Relaxed structures: P-3m1 HfS2(0001) on I-42d AgGaS2(110)

7 cells of HfS2(0001) on 2 of AgGaS2(110), with [1-100] along [1-11]; the film is strained by +4.5% and +0.2% in the plane and −1.5% along its normal. The learned potential PET-MAD placed the film on the substrate, for up to three pairs of terminations. DFT then relaxed up to 6 Å on each side of the interface, with the rest of the substrate held and the rest of the film rigid, and the same atoms of each slab alone.

The strained slab of P-3m1 HfS2(0001) alone (28 Hf and 56 S atoms), relaxed in r2SCAN+rVV10:
84
Lattice="6.56 0 0 -3.0938 12.75 0 0 0 33.6" pbc="T T F"
S 5.561 1.487 6.71
S 2.31 3.308 6.71
S -0.945 5.131 6.71
S 2.361 6.951 6.711
S -0.891 8.773 6.71
S 2.415 10.595 6.711
S -0.838 12.415 6.71
Hf 3.396 1.477 8.106
Hf 0.141 3.299 8.104
Hf 3.447 5.12 8.105
Hf 0.194 6.942 8.106
Hf 3.501 8.763 8.104
Hf 0.248 10.585 8.105
Hf -3.004 12.407 8.106
S 1.225 1.474 9.5
S 4.532 3.295 9.499
S 1.278 5.117 9.499
S 4.585 6.938 9.499
S 1.332 8.76 9.499
S -1.923 10.58 9.498
S 1.385 12.402 9.498
S 5.625 1.451 12.498
S 2.372 3.273 12.498
S -0.881 5.094 12.498
S 2.425 6.915 12.498
S -0.828 8.737 12.498
S 2.478 10.558 12.498
S -0.775 12.38 12.498
Hf 3.456 1.446 13.895
Hf 0.202 3.268 13.895
Hf 3.509 5.089 13.895
Hf 0.256 6.91 13.895
Hf 3.562 8.732 13.895
Hf 0.309 10.553 13.895
Hf -2.945 12.375 13.895
S 1.28 1.441 15.291
S 4.587 3.263 15.291
S 1.333 5.084 15.291
S 4.64 6.905 15.291
S 1.387 8.727 15.291
S -1.867 10.548 15.291
S 1.44 12.37 15.291
S 5.625 1.451 18.297
S 2.372 3.273 18.297
S -0.881 5.094 18.297
S 2.425 6.915 18.297
S -0.828 8.737 18.297
S 2.478 10.558 18.297
S -0.775 12.38 18.297
Hf 3.456 1.446 19.693
Hf 0.202 3.268 19.693
Hf 3.509 5.089 19.693
Hf 0.256 6.91 19.693
Hf 3.562 8.732 19.693
Hf 0.309 10.553 19.693
Hf -2.945 12.375 19.693
S 1.28 1.441 21.09
S 4.587 3.263 21.09
S 1.333 5.084 21.09
S 4.64 6.905 21.09
S 1.387 8.727 21.09
S -1.867 10.548 21.09
S 1.44 12.37 21.09
S 5.67 1.426 24.101
S 2.417 3.247 24.101
S -0.837 5.069 24.101
S 2.47 6.89 24.101
S -0.783 8.712 24.101
S 2.523 10.533 24.101
S -0.73 12.354 24.101
Hf 3.502 1.414 25.495
Hf 0.249 3.236 25.495
Hf 3.556 5.057 25.495
Hf 0.302 6.878 25.495
Hf 3.609 8.7 25.495
Hf 0.355 10.521 25.495
Hf -2.898 12.343 25.495
S 1.335 1.413 26.89
S 4.642 3.235 26.89
S 1.389 5.056 26.89
S 4.695 6.878 26.89
S 1.442 8.699 26.89
S -1.812 10.52 26.89
S 1.495 12.342 26.89
